Relaxed structures from a DFT study of Y in place of Hf paired with a vacancy of O at the 180° domain wall on (100) in polar orthorhombic (Pca21) HfO2

They can include metastable forms and reference structures, such as a clean host or a free molecule. Learned potentials proposed many of the starting structures, and made any amorphous part.

The defect with the wall at one place (Hf63O127Y, charge +1), relaxed in r2SCAN+rVV10:
191
Lattice="5.0433 5.0175 0 -5.0433 5.0175 0 -0.0796 -0.0986 41.7542" pbc="T T T"
Hf 0.065 4.902 0.18
Hf 0.065 9.919 0.18
O -2.827 5.753 0.611
O 2.216 5.753 0.611
O -1.268 3.385 1.257
O -1.268 8.402 1.258
O 1.251 3.57 1.364
O 1.251 8.587 1.364
O -0.503 0.767 1.947
O -0.503 5.785 1.948
Hf -2.433 4.866 2.442
Hf 2.611 4.866 2.442
Hf 0.044 2.542 2.783
Hf 0.044 7.56 2.783
O -3.107 6.604 3.244
O 1.937 6.604 3.244
O -1.192 3.922 3.853
O 3.852 3.923 3.853
O -3.719 3.906 3.979
O 1.324 3.906 3.979
O -0.613 1.566 4.532
O -0.613 6.584 4.532
Hf -2.457 2.544 5.04
Hf -2.457 7.561 5.04
Hf 0.069 4.87 5.387
Hf 0.069 9.887 5.387
O -3.13 5.847 5.885
O 1.913 5.847 5.885
O -1.193 3.499 6.446
O -1.193 8.517 6.446
O 1.329 3.502 6.593
O 1.329 8.519 6.593
O -0.605 0.831 7.151
O -0.605 5.848 7.151
Hf -2.45 4.875 7.649
Hf 2.594 4.876 7.649
Hf 0.074 2.545 7.994
Hf 0.074 7.563 7.994
O -3.12 6.593 8.503
O 1.923 6.593 8.503
O -1.186 3.918 9.056
O 3.857 3.918 9.056
O -3.709 3.924 9.196
O 1.334 3.924 9.196
O -0.587 1.583 9.785
O -0.587 6.601 9.784
Hf -2.443 2.552 10.257
Hf -2.443 7.57 10.257
Hf 0.086 4.875 10.6
Hf 0.086 9.893 10.6
O -3.088 5.829 11.094
O 1.956 5.829 11.094
O -1.19 3.532 11.674
O -1.19 8.549 11.674
O 1.33 3.485 11.78
O 1.33 8.502 11.78
O -0.49 0.793 12.451
O -0.49 5.81 12.451
Hf -2.446 4.896 12.855
Hf 2.597 4.896 12.856
Hf 0.108 2.573 13.188
Hf 0.107 7.591 13.187
O -2.806 6.74 13.594
O 2.235 6.739 13.595
O -1.281 3.803 14.342
O 3.762 3.805 14.342
O -3.802 4.138 14.334
O 1.241 4.139 14.338
O 0.255 1.729 15.085
O 0.252 6.745 15.084
Hf 2.365 2.58 15.456
Hf 2.364 7.6 15.454
Hf -0.117 4.901 15.787
Hf 4.929 4.902 15.786
O -2.07 5.823 16.231
O 2.976 5.829 16.236
O 1.152 3.501 16.897
O 1.152 8.52 16.889
O -1.374 3.54 17.012
O -1.372 8.56 17.005
O 0.524 0.825 17.586
O 0.529 5.843 17.583
Hf -2.648 4.897 18.045
Hf 2.398 4.898 18.04
Hf -0.116 2.569 18.39
Hf -0.113 7.588 18.385
O -1.969 6.62 18.897
O 3.084 6.602 18.924
O -3.895 3.938 19.468
O 1.153 3.94 19.487
O -1.371 3.941 19.628
O 3.667 3.953 19.621
O 0.575 1.601 20.18
O 0.571 6.6 20.169
Hf 2.415 2.571 20.642
Hf -2.639 2.572 20.655
Hf -0.088 4.884 20.999
Hf 4.931 4.907 21
O -1.915 5.888 21.521
O 3.117 5.928 21.625
O 1.14 8.559 22.045
O 1.171 3.519 22.119
O -1.375 3.504 22.245
O -1.377 8.542 22.204
O 0.563 0.862 22.801
O 0.621 5.875 22.773
Hf -2.621 4.921 23.218
Hf 2.442 4.884 23.295
Hf -0.064 2.607 23.647
Hf -0.15 7.544 23.574
O -1.922 6.551 24.159
O -3.862 3.894 24.605
O 3.228 6.409 24.557
O 1.149 4.036 24.72
O 3.634 3.829 24.782
O -1.385 3.953 24.8
O 0.694 1.733 25.351
O 0.582 6.62 25.383
Hf -2.748 2.738 25.826
Hf 2.422 2.581 25.917
Y 4.925 4.966 26.119
Hf -0.118 4.899 26.238
O -1.902 5.904 26.81
O 1.102 3.544 27.349
O 1.109 8.511 27.341
O -1.419 3.444 27.385
O 3.553 3.772 27.501
O 0.663 5.922 27.935
O 0.601 0.906 28.016
Hf -2.696 4.872 28.529
Hf 2.248 4.797 28.724
Hf -0.182 7.598 28.848
Hf -0.164 2.514 28.869
O 3.071 6.546 29.25
O -1.985 6.586 29.376
O -3.976 3.908 29.918
O 1.054 3.863 30
O -1.45 3.896 30.061
O 3.597 3.863 30.145
O 0.556 6.526 30.543
O 0.509 1.538 30.636
Hf 2.344 7.551 31.138
Hf 2.349 2.491 31.204
Hf -0.181 4.859 31.527
Hf 4.873 4.859 31.514
O -2 5.817 32.002
O 3.021 5.834 31.958
O 1.098 8.486 32.525
O 1.089 3.481 32.56
O -1.429 3.478 32.691
O -1.432 8.507 32.722
O 0.519 0.81 33.245
O 0.514 5.845 33.223
Hf -2.688 4.838 33.792
Hf 2.353 4.854 33.782
Hf -0.168 2.519 34.126
Hf -0.174 7.539 34.131
O -2.008 6.557 34.608
O 3.035 6.566 34.601
O -3.952 3.891 35.156
O 1.093 3.9 35.158
O -1.427 3.891 35.311
O 3.614 3.893 35.317
O 0.513 1.545 35.864
O 0.515 6.559 35.86
Hf -2.689 2.524 36.394
Hf 2.354 2.527 36.394
Hf -0.165 4.854 36.742
Hf 4.876 4.856 36.742
O -2.009 5.828 37.223
O 3.033 5.828 37.222
O 1.096 3.488 37.776
O 1.096 8.506 37.773
O -1.431 3.475 37.905
O -1.431 8.494 37.907
O 0.483 0.793 38.508
O 0.484 5.812 38.507
Hf -2.666 4.851 39
Hf 2.377 4.851 39.002
Hf -0.195 2.528 39.339
Hf -0.195 7.546 39.339
O -2.127 6.632 39.807
O 2.917 6.632 39.807
O -3.873 3.821 40.393
O 1.17 3.821 40.394
O -1.352 4.013 40.498
O 3.691 4.013 40.499
O 0.193 1.637 41.146
O 0.193 6.654 41.145
Hf 2.355 2.489 41.604
Hf 2.355 7.507 41.603

The defect with the wall at one place (Hf63O127Y, charge +1), relaxed in r2SCAN+rVV10:
191
Lattice="5.0433 5.0175 0 -5.0433 5.0175 0 -0.0796 -0.0986 41.7542" pbc="T T T"
Hf -4.954 4.929 0.151
Hf 0.09 4.929 0.151
O -2.8 5.778 0.603
O 2.245 5.778 0.603
O -1.253 3.404 1.252
O -1.253 8.421 1.251
O 1.267 3.595 1.358
O 1.267 8.612 1.357
O -0.483 0.784 1.942
O -0.484 5.802 1.941
Hf -2.417 4.889 2.413
Hf 2.627 4.888 2.414
Hf 0.053 2.566 2.752
Hf 0.053 7.583 2.752
O -3.099 6.622 3.239
O 1.943 6.621 3.24
O -1.187 3.94 3.845
O 3.856 3.939 3.844
O -3.715 3.928 3.973
O 1.329 3.928 3.976
O -0.613 1.587 4.524
O -0.613 6.605 4.524
Hf -2.458 2.561 5.01
Hf -2.458 7.576 5.011
Hf 0.062 4.886 5.358
Hf 0.063 9.905 5.357
O -3.144 5.871 5.883
O 1.897 5.876 5.887
O -1.205 3.522 6.439
O -1.204 8.541 6.435
O 1.318 3.523 6.594
O 1.32 8.536 6.59
O -0.63 0.855 7.136
O -0.628 5.868 7.135
Hf -2.466 4.899 7.623
Hf 2.576 4.9 7.618
Hf 0.048 2.566 7.969
Hf 0.049 7.579 7.962
O -3.16 6.605 8.501
O 1.874 6.587 8.526
O 3.828 3.928 9.038
O -1.212 3.935 9.052
O -3.735 3.945 9.194
O 1.313 3.948 9.215
O -0.655 1.579 9.746
O -0.646 6.601 9.748
Hf -2.48 2.569 10.232
Hf 2.569 2.57 10.226
Hf 0.045 4.9 10.588
Hf 0.021 9.899 10.565
O -3.21 5.903 11.117
O 1.85 5.929 11.212
O -1.224 8.544 11.65
O -1.216 3.528 11.665
O 1.32 3.538 11.821
O 1.297 8.518 11.785
O -0.667 0.847 12.36
O -0.665 5.882 12.36
Hf -2.512 4.927 12.793
Hf 2.556 4.883 12.876
Hf 0.068 2.54 13.18
Hf 0.027 7.582 13.197
O -3.202 6.563 13.786
O 1.754 6.397 14.087
O 3.789 3.875 14.223
O -3.68 3.889 14.287
O -1.226 4.031 14.262
O 1.283 3.883 14.459
O -0.738 1.689 14.887
O -0.659 6.645 15.001
Hf -2.395 2.739 15.386
Hf 2.608 2.599 15.522
Hf -0.008 4.898 15.733
Y -4.957 4.927 15.793
O -3.07 5.951 16.453
O -1.12 3.574 16.844
O 1.406 3.885 17.02
O 1.442 8.413 17.019
O -1.191 8.482 17.022
O -0.833 1.008 17.544
O -0.497 5.863 17.553
Hf -2.374 4.883 18.121
Hf 2.736 4.818 18.319
Hf 0.139 2.568 18.445
Hf 0.125 7.541 18.463
O 1.91 6.542 18.942
O -3.097 6.606 18.953
O -1.11 3.895 19.479
O -3.639 3.925 19.64
O -1.098 8.909 19.606
O 1.395 3.868 19.728
O -0.564 1.537 20.158
O -0.591 6.542 20.201
Hf -2.393 2.539 20.725
Hf -2.398 7.527 20.795
Hf -4.903 4.868 21.122
Hf 0.134 4.87 21.101
O -3.076 5.824 21.586
O 1.984 5.838 21.562
O -1.135 3.49 22.107
O -1.13 8.503 22.155
O 1.388 3.496 22.301
O 1.388 8.5 22.264
O -0.541 0.825 22.84
O -0.538 5.83 22.85
Hf -2.391 4.848 23.374
Hf 2.648 4.86 23.375
Hf 0.137 2.534 23.716
Hf 0.133 7.55 23.715
O -3.039 6.597 24.168
O 2.004 6.605 24.166
O -1.142 3.882 24.745
O 3.9 3.89 24.754
O -3.667 3.925 24.859
O 1.376 3.925 24.87
O -0.451 1.599 25.52
O -0.45 6.619 25.519
Hf -2.407 2.521 25.973
Hf -2.405 7.544 25.974
Hf -4.884 4.844 26.302
Hf 0.155 4.845 26.305
O -2.773 5.698 26.671
O 2.259 5.699 26.673
O 1.274 3.287 27.422
O -1.246 3.62 27.412
O 1.275 8.304 27.418
O -1.247 8.644 27.415
O 0.284 0.687 28.16
O 0.273 5.705 28.161
Hf -2.638 4.852 28.571
Hf 2.4 4.85 28.573
Hf -0.088 2.527 28.902
Hf -0.09 7.548 28.901
O -2.047 6.633 29.306
O 2.999 6.631 29.304
O -3.87 3.941 29.974
O 1.172 3.94 29.976
O -1.35 3.892 30.079
O 3.693 3.892 30.08
O 0.545 1.594 30.661
O 0.545 6.612 30.66
Hf -2.631 2.549 31.158
Hf 2.412 2.55 31.159
Hf -0.105 4.873 31.5
Hf -0.104 9.89 31.5
O -1.964 5.839 31.97
O 3.08 5.839 31.97
O 1.155 3.498 32.558
O 1.156 8.515 32.557
O -1.368 3.506 32.696
O -1.368 8.524 32.697
O 0.564 0.83 33.252
O 0.564 5.848 33.252
Hf -2.633 4.875 33.763
Hf 2.41 4.875 33.763
Hf -0.113 2.546 34.107
Hf -0.113 7.563 34.107
O -1.96 6.592 34.602
O 3.083 6.592 34.602
O -3.897 3.921 35.16
O 1.146 3.921 35.16
O -1.375 3.922 35.306
O 3.668 3.922 35.306
O 0.559 1.574 35.869
O 0.559 6.591 35.869
Hf -2.642 2.552 36.368
Hf 2.401 2.552 36.368
Hf -0.119 4.879 36.716
Hf -0.119 9.896 36.716
O -1.967 5.854 37.221
O 3.077 5.853 37.221
O 1.138 3.513 37.773
O 1.138 8.531 37.773
O -1.39 3.499 37.898
O -1.39 8.516 37.898
O 0.522 0.816 38.509
O 0.522 5.833 38.509
Hf -2.63 4.876 38.973
Hf 2.413 4.876 38.973
Hf -0.157 2.553 39.312
Hf -0.157 7.57 39.312
O -2.089 6.654 39.805
O 2.954 6.654 39.804
O -3.845 3.849 40.387
O 1.198 3.849 40.387
O -1.326 4.035 40.493
O 3.717 4.035 40.493
O 0.229 1.667 41.142
O 0.23 6.684 41.141
Hf -2.666 2.514 41.574
Hf 2.377 2.514 41.574

The defect with the wall at one place (Hf63O127Y, charge +1), relaxed in r2SCAN+rVV10:
191
Lattice="5.0433 5.0175 0 -5.0433 5.0175 0 -0.0796 -0.0986 41.7542" pbc="T T T"
Hf 0.076 4.91 0.168
Hf 0.076 9.928 0.168
O -2.81 5.761 0.61
O 2.233 5.761 0.61
O -1.257 3.39 1.258
O -1.257 8.407 1.258
O 1.263 3.578 1.362
O 1.263 8.596 1.362
O -0.487 0.772 1.948
O -0.487 5.789 1.948
Hf -2.418 4.872 2.431
Hf 2.625 4.872 2.431
Hf 0.057 2.549 2.77
Hf 0.057 7.567 2.77
O -3.093 6.61 3.244
O 1.951 6.61 3.244
O -1.178 3.928 3.851
O 3.865 3.928 3.851
O -3.705 3.913 3.977
O 1.338 3.913 3.977
O -0.597 1.573 4.533
O -0.597 6.591 4.533
Hf -2.443 2.548 5.027
Hf -2.442 7.566 5.027
Hf 0.083 4.875 5.374
Hf 0.083 9.892 5.375
O -3.116 5.853 5.885
O 1.928 5.853 5.885
O -1.178 3.505 6.444
O -1.178 8.523 6.444
O 1.344 3.506 6.59
O 1.344 8.523 6.589
O -0.589 0.835 7.151
O -0.589 5.852 7.151
Hf -2.434 4.881 7.635
Hf 2.609 4.881 7.636
Hf 0.089 2.551 7.981
Hf 0.088 7.569 7.98
O -3.105 6.597 8.502
O 1.937 6.596 8.502
O -1.171 3.922 9.054
O 3.872 3.921 9.054
O -3.693 3.929 9.191
O 1.35 3.929 9.193
O -0.571 1.588 9.784
O -0.572 6.606 9.783
Hf -2.428 2.557 10.243
Hf -2.429 7.573 10.243
Hf -4.941 4.878 10.584
Hf 0.101 4.88 10.586
O -3.072 5.832 11.091
O 1.973 5.834 11.092
O -1.176 3.537 11.672
O -1.175 8.554 11.671
O 1.344 3.489 11.78
O 1.346 8.5 11.776
O -0.471 0.796 12.446
O -0.47 5.814 12.447
Hf -2.429 4.902 12.842
Hf 2.615 4.901 12.839
Hf 0.117 2.575 13.174
Hf 0.115 7.599 13.176
O -2.782 6.749 13.585
O 2.27 6.734 13.605
O -1.262 3.811 14.34
O 3.776 3.823 14.339
O -3.788 4.146 14.323
O 1.263 4.145 14.346
O 0.279 1.74 15.082
O 0.267 6.738 15.071
Hf -2.669 2.596 15.445
Hf 2.375 2.591 15.436
Hf -0.092 4.897 15.778
Hf 4.94 4.914 15.78
O -2.044 5.829 16.209
O 3.008 5.882 16.321
O 1.179 3.497 16.927
O 1.145 8.532 16.858
O -1.369 3.52 17.012
O -1.372 8.56 16.969
O 0.513 0.833 17.6
O 0.569 5.845 17.57
Hf -2.632 4.919 17.989
Hf 2.431 4.885 18.063
Hf -0.153 7.554 18.347
Hf -0.07 2.612 18.422
O -1.952 6.571 18.898
O 3.204 6.425 19.302
O -3.861 3.904 19.389
O 1.151 4.044 19.506
O 3.632 3.835 19.551
O -1.387 3.96 19.57
O 0.675 1.746 20.134
O 0.566 6.632 20.16
Hf -2.751 2.742 20.598
Hf 2.414 2.588 20.686
Y 4.926 4.966 20.895
Hf -0.12 4.902 21.011
O -1.912 5.905 21.572
O 1.101 3.545 22.126
O 1.108 8.512 22.117
O -1.42 3.448 22.156
O 3.551 3.775 22.272
O 0.659 5.923 22.709
O 0.598 0.906 22.793
Hf -2.697 4.876 23.3
Hf 2.246 4.799 23.497
Hf -0.165 2.517 23.641
Hf -0.182 7.601 23.622
O 3.069 6.549 24.021
O -1.986 6.589 24.146
O -3.976 3.912 24.692
O -1.45 3.898 24.834
O 1.053 3.866 24.774
O 3.596 3.866 24.918
O 0.555 6.529 25.315
O 0.509 1.542 25.409
Hf 2.344 7.554 25.91
Hf 2.348 2.493 25.976
Hf -0.182 4.862 26.299
Hf 4.873 4.862 26.286
O 3.021 5.838 26.73
O -2 5.821 26.775
O 1.088 3.483 27.333
O 1.097 8.487 27.297
O -1.43 3.482 27.466
O -1.433 8.511 27.497
O 0.522 0.812 28.015
O 0.516 5.848 27.993
Hf -2.689 4.84 28.566
Hf 2.352 4.856 28.555
Hf -0.166 2.52 28.898
Hf -0.172 7.541 28.902
O -2.003 6.556 29.382
O 3.039 6.565 29.375
O -3.952 3.893 29.929
O 1.093 3.902 29.93
O -1.427 3.888 30.09
O 3.614 3.89 30.097
O 0.521 1.544 30.627
O 0.524 6.557 30.623
Hf 2.356 2.526 31.17
Hf 2.357 7.54 31.17
Hf -0.165 4.857 31.512
Hf 4.877 4.859 31.512
O -2 5.834 31.998
O 3.043 5.834 31.997
O 1.097 3.485 32.546
O 1.097 8.503 32.543
O -1.424 3.487 32.704
O -1.424 8.506 32.706
O 0.523 0.821 33.244
O 0.524 5.84 33.243
Hf -2.682 4.858 33.778
Hf 2.361 4.858 33.78
Hf -0.163 2.526 34.121
Hf -0.163 7.544 34.121
O -2 6.57 34.612
O 3.043 6.57 34.612
O -3.943 3.9 35.159
O 1.1 3.9 35.16
O -1.42 3.902 35.314
O 3.623 3.902 35.315
O 0.522 1.552 35.867
O 0.522 6.569 35.867
Hf -2.681 2.533 36.385
Hf 2.362 2.533 36.386
Hf -0.157 4.861 36.732
Hf 4.886 4.861 36.732
O -1.999 5.836 37.225
O 3.044 5.836 37.225
O 1.105 3.496 37.777
O 1.105 8.514 37.777
O -1.422 3.481 37.906
O -1.422 8.499 37.907
O 0.494 0.8 38.51
O 0.494 5.818 38.51
Hf -2.656 4.859 38.99
Hf 2.387 4.859 38.99
Hf -0.183 2.536 39.329
Hf -0.183 7.553 39.329
O -2.113 6.637 39.808
O 2.93 6.637 39.808
O -3.863 3.829 40.393
O 1.18 3.829 40.393
O -1.343 4.019 40.499
O 3.7 4.019 40.499
O 0.208 1.646 41.146
O 0.208 6.663 41.146
Hf -2.677 2.498 41.592
Hf 2.367 2.498 41.592

The defect with the wall at one place (Hf63O127Y, charge +1), relaxed in r2SCAN+rVV10:
191
Lattice="5.0433 5.0175 0 -5.0433 5.0175 0 -0.0796 -0.0986 41.7542" pbc="T T T"
Hf 0.09 4.91 0.161
Hf 0.09 9.928 0.161
O -2.8 5.76 0.607
O 2.243 5.76 0.607
O -1.248 3.386 1.253
O -1.248 8.404 1.253
O 1.272 3.576 1.36
O 1.272 8.593 1.36
O -0.48 0.768 1.943
O -0.48 5.786 1.943
Hf -2.41 4.869 2.425
Hf 2.633 4.869 2.425
Hf 0.063 2.546 2.764
Hf 0.062 7.564 2.764
O -3.089 6.603 3.243
O 1.954 6.603 3.243
O -1.174 3.922 3.848
O 3.869 3.922 3.848
O -3.701 3.907 3.978
O 1.342 3.907 3.978
O -0.598 1.567 4.528
O -0.598 6.584 4.528
Hf -2.441 2.541 5.024
Hf -2.441 7.558 5.024
Hf 0.082 4.869 5.371
Hf 0.082 9.886 5.371
O -3.122 5.851 5.888
O 1.921 5.851 5.889
O -1.182 3.499 6.442
O -1.182 8.517 6.441
O 1.341 3.502 6.598
O 1.342 8.519 6.597
O -0.603 0.831 7.144
O -0.603 5.848 7.144
Hf -2.44 4.875 7.636
Hf 2.603 4.875 7.637
Hf 0.078 2.543 7.98
Hf 0.077 7.56 7.979
O -3.128 6.579 8.512
O 1.914 6.576 8.516
O -1.182 3.911 9.055
O 3.861 3.91 9.052
O -3.704 3.915 9.212
O 1.341 3.916 9.215
O -0.608 1.564 9.761
O -0.607 6.583 9.76
Hf -2.443 2.542 10.248
Hf -2.442 7.557 10.248
Hf 0.077 4.874 10.59
Hf 0.078 9.889 10.59
O -3.13 5.852 11.127
O 1.908 5.864 11.144
O -1.184 3.51 11.67
O -1.182 8.527 11.664
O 1.337 3.503 11.828
O 1.342 8.51 11.828
O -0.609 0.844 12.381
O -0.608 5.851 12.381
Hf -2.445 4.881 12.857
Hf 2.603 4.873 12.856
Hf 0.073 2.554 13.201
Hf 0.08 7.556 13.207
O -3.134 6.599 13.726
O 1.906 6.549 13.802
O -1.18 3.917 14.293
O 3.866 3.902 14.267
O -3.702 3.926 14.409
O 1.351 3.946 14.447
O -0.617 1.569 15.011
O -0.579 6.597 15.026
Hf -2.452 2.558 15.474
Hf -2.449 7.564 15.457
Hf -4.952 4.886 15.786
Hf 0.088 4.853 15.844
O -3.104 5.823 16.276
O 1.915 5.966 16.618
O -1.187 3.499 16.89
O -1.222 8.595 16.864
O 1.349 3.488 17.011
O 1.313 8.488 16.983
O -0.58 5.802 17.626
O -0.448 0.769 17.711
Hf -2.457 4.896 18.02
Hf 2.691 4.85 18.169
Hf 0.007 7.576 18.307
Hf 0.161 2.566 18.445
O -2.885 6.666 18.82
O -3.74 3.98 19.436
O -1.275 3.825 19.507
O 1.281 4.15 19.537
O -1.292 8.559 19.504
O 3.071 6.078 19.874
O 0.536 6.639 20.045
O 0.381 1.972 20.4
Hf 2.318 2.563 20.736
Hf -2.698 2.728 20.659
Y 4.909 4.978 20.865
Hf -0.064 4.888 20.986
O -1.917 5.872 21.441
O 1.132 8.498 22.132
O -1.385 3.519 22.18
O 1.133 3.574 22.178
O 3.574 3.771 22.253
O 0.688 5.947 22.65
O 0.639 0.897 22.794
Hf -2.669 4.88 23.287
Hf 2.287 4.822 23.48
Hf -0.127 2.526 23.629
Hf -0.141 7.621 23.601
O 3.099 6.578 23.997
O -1.949 6.6 24.099
O -3.931 3.926 24.691
O -1.409 3.905 24.836
O 1.096 3.884 24.765
O 3.638 3.88 24.897
O 0.595 6.534 25.29
O 0.546 1.556 25.398
Hf -2.661 2.548 25.897
Hf 2.386 2.507 25.953
Hf -0.142 4.87 26.282
Hf -0.13 9.889 26.273
O 3.061 5.847 26.715
O -1.963 5.834 26.755
O 1.129 3.489 27.318
O 1.135 8.495 27.287
O -1.392 3.496 27.459
O -1.394 8.52 27.48
O 0.558 0.82 28.004
O 0.555 5.857 27.979
Hf -2.652 4.85 28.55
Hf 2.389 4.864 28.538
Hf -0.13 2.529 28.883
Hf -0.135 7.549 28.887
O -1.966 6.564 29.369
O 3.075 6.572 29.363
O -3.916 3.902 29.915
O 1.128 3.91 29.916
O -1.393 3.896 30.079
O 3.649 3.898 30.083
O 0.556 1.551 30.615
O 0.557 6.565 30.611
Hf -2.653 2.53 31.155
Hf 2.39 2.533 31.155
Hf -0.133 4.865 31.497
Hf -0.134 9.884 31.497
O -1.968 5.842 31.987
O 3.075 5.841 31.987
O 1.128 3.492 32.533
O 1.127 8.51 32.53
O -1.394 3.494 32.693
O -1.394 8.513 32.695
O 0.552 0.827 33.234
O 0.554 5.846 33.233
Hf -2.653 4.863 33.765
Hf 2.39 4.863 33.767
Hf -0.136 2.531 34.108
Hf -0.136 7.549 34.108
O -1.973 6.574 34.603
O 3.071 6.575 34.603
O -3.917 3.904 35.148
O 1.126 3.904 35.149
O -1.394 3.906 35.304
O 3.649 3.906 35.305
O 0.547 1.555 35.858
O 0.547 6.572 35.858
Hf -2.657 2.537 36.373
Hf 2.386 2.536 36.374
Hf -0.134 4.865 36.721
Hf -0.134 9.882 36.721
O -1.977 5.839 37.218
O 3.066 5.839 37.218
O 1.126 3.499 37.768
O 1.126 8.516 37.768
O -1.401 3.484 37.898
O -1.401 8.501 37.898
O 0.514 0.802 38.504
O 0.514 5.82 38.504
Hf -2.638 4.86 38.98
Hf 2.405 4.86 38.98
Hf -0.165 2.537 39.32
Hf -0.165 7.555 39.32
O -2.095 6.637 39.803
O 2.948 6.637 39.803
O -3.848 3.83 40.386
O 1.196 3.83 40.386
O -1.328 4.019 40.493
O 3.715 4.019 40.493
O 0.226 1.646 41.14
O 0.226 6.664 41.14
Hf -2.665 2.496 41.584
Hf 2.378 2.496 41.584

The defect with the wall at one place (Hf63O127Y, charge +1), relaxed in r2SCAN+rVV10:
191
Lattice="5.0433 5.0175 0 -5.0433 5.0175 0 -0.0796 -0.0986 41.7542" pbc="T T T"
Hf 0.094 4.916 0.166
Hf 0.094 9.934 0.166
O -2.796 5.765 0.605
O 2.245 5.765 0.605
O -1.248 3.398 1.255
O -1.248 8.416 1.255
O 1.273 3.584 1.361
O 1.273 8.602 1.361
O -0.481 0.779 1.943
O -0.48 5.796 1.944
Hf -2.416 4.884 2.428
Hf 2.627 4.884 2.428
Hf 0.055 2.559 2.767
Hf 0.055 7.577 2.767
O -3.097 6.62 3.239
O 1.947 6.62 3.24
O -1.185 3.939 3.848
O 3.858 3.939 3.848
O -3.714 3.925 3.977
O 1.33 3.925 3.977
O -0.613 1.586 4.525
O -0.613 6.604 4.525
Hf -2.457 2.562 5.024
Hf -2.457 7.579 5.024
Hf 0.064 4.888 5.371
Hf 0.063 9.906 5.371
O -3.144 5.874 5.882
O 1.9 5.873 5.882
O -1.205 3.524 6.44
O -1.205 8.542 6.439
O 1.318 3.526 6.595
O 1.318 8.543 6.594
O -0.628 0.856 7.138
O -0.628 5.874 7.138
Hf -2.469 4.904 7.634
Hf 2.575 4.905 7.635
Hf 0.047 2.571 7.977
Hf 0.046 7.588 7.976
O -3.16 6.608 8.505
O 1.882 6.608 8.506
O -1.217 3.943 9.049
O 3.827 3.943 9.047
O -3.739 3.947 9.206
O 1.304 3.946 9.21
O -0.647 1.599 9.752
O -0.647 6.617 9.752
Hf -2.483 2.577 10.244
Hf 2.561 2.575 10.244
Hf 0.034 4.906 10.585
Hf 0.035 9.924 10.583
O -3.181 5.896 11.123
O 1.864 5.896 11.123
O -1.232 3.548 11.663
O -1.232 8.567 11.657
O 1.291 3.544 11.828
O 1.292 8.556 11.82
O -0.661 0.879 12.367
O -0.66 5.894 12.365
Hf 2.546 4.925 12.85
Hf -2.498 4.923 12.855
Hf 0.02 2.588 13.198
Hf 0.019 7.605 13.191
O -3.189 6.629 13.739
O 1.846 6.619 13.746
O -1.242 3.956 14.278
O 3.8 3.953 14.262
O -3.768 3.978 14.422
O 1.28 3.97 14.449
O -0.682 1.611 14.986
O -0.675 6.625 14.986
Hf -2.512 2.591 15.458
Hf 2.541 2.604 15.46
Hf 0.015 4.92 15.818
Hf -0.002 9.938 15.797
O -3.229 5.941 16.36
O 1.83 5.92 16.392
O -1.254 3.565 16.896
O -1.252 8.597 16.862
O 1.276 8.555 16.985
O 1.268 3.537 17.082
O -0.702 5.913 17.611
O -0.657 0.884 17.651
Hf -2.542 4.955 18.016
Hf 2.526 4.913 18.103
Hf 0.036 7.609 18.395
Hf 0.002 2.607 18.462
O -3.281 6.595 19.101
O 1.877 6.581 19.082
O 3.747 3.867 19.436
O -3.721 3.966 19.47
O -1.283 4.005 19.477
O 1.24 4.044 19.702
O -0.791 1.751 20.333
O -0.43 6.769 20.279
Hf -2.513 2.764 20.614
Hf -2.404 7.615 20.721
Hf -0.115 4.905 21.032
Y -4.889 4.978 20.958
O -2.324 5.706 21.475
O 1.276 3.348 22.17
O 3.743 3.762 22.226
O 1.306 8.357 22.172
O -1.237 3.635 22.262
O 0.785 5.856 22.615
O 0.573 0.772 22.937
Hf -2.625 4.86 23.364
Hf 2.398 4.749 23.453
Hf -0.012 7.572 23.634
Hf -0.054 2.495 23.651
O 3.128 6.545 23.998
O -1.832 6.57 24.088
O -3.859 3.875 24.746
O 1.185 3.865 24.763
O -1.33 3.841 24.886
O 3.727 3.845 24.887
O 0.662 6.49 25.302
O 0.645 1.532 25.433
Hf -2.587 2.501 25.927
Hf 2.471 2.486 25.966
Hf -0.068 4.826 26.297
Hf -0.052 9.86 26.294
O 3.14 5.804 26.731
O -1.893 5.802 26.76
O 1.206 3.456 27.331
O 1.206 8.46 27.311
O -1.321 3.465 27.485
O -1.321 8.488 27.487
O 0.622 0.787 28.026
O 0.627 5.828 27.99
Hf -2.585 4.822 28.567
Hf 2.457 4.833 28.556
Hf -0.066 2.498 28.901
Hf -0.068 7.519 28.902
O -1.905 6.54 29.381
O 3.136 6.545 29.377
O -3.855 3.878 29.931
O 1.188 3.886 29.928
O -1.332 3.869 30.095
O 3.71 3.872 30.092
O 0.614 1.528 30.632
O 0.615 6.54 30.624
Hf -2.599 2.511 31.171
Hf 2.445 2.514 31.17
Hf -0.081 4.844 31.512
Hf -0.082 9.863 31.512
O -1.918 5.821 31.999
O 3.125 5.819 31.998
O 1.176 3.473 32.544
O 1.175 8.49 32.543
O -1.348 3.477 32.704
O -1.347 8.495 32.704
O 0.595 0.81 33.247
O 0.597 5.83 33.245
Hf -2.611 4.848 33.778
Hf 2.433 4.847 33.779
Hf -0.096 2.515 34.121
Hf -0.096 7.532 34.12
O -1.937 6.563 34.613
O 3.106 6.563 34.613
O -3.883 3.894 35.157
O 1.16 3.894 35.157
O -1.36 3.894 35.312
O 3.684 3.894 35.312
O 0.579 1.546 35.869
O 0.579 6.563 35.868
Hf -2.629 2.531 36.384
Hf 2.415 2.531 36.385
Hf -0.108 4.858 36.731
Hf -0.108 9.876 36.731
O -1.953 5.832 37.226
O 3.09 5.833 37.226
O 1.148 3.494 37.775
O 1.148 8.511 37.775
O -1.38 3.481 37.904
O -1.38 8.498 37.904
O 0.531 0.799 38.512
O 0.531 5.817 38.511
Hf -2.621 4.859 38.989
Hf 2.422 4.859 38.989
Hf -0.15 2.535 39.327
Hf -0.15 7.553 39.327
O -2.086 6.641 39.807
O 2.958 6.64 39.808
O -3.838 3.834 40.391
O 1.205 3.834 40.391
O -1.318 4.021 40.496
O 3.726 4.022 40.496
O 0.231 1.653 41.146
O 0.229 6.671 41.147
Hf -2.66 2.502 41.589
Hf 2.384 2.502 41.589
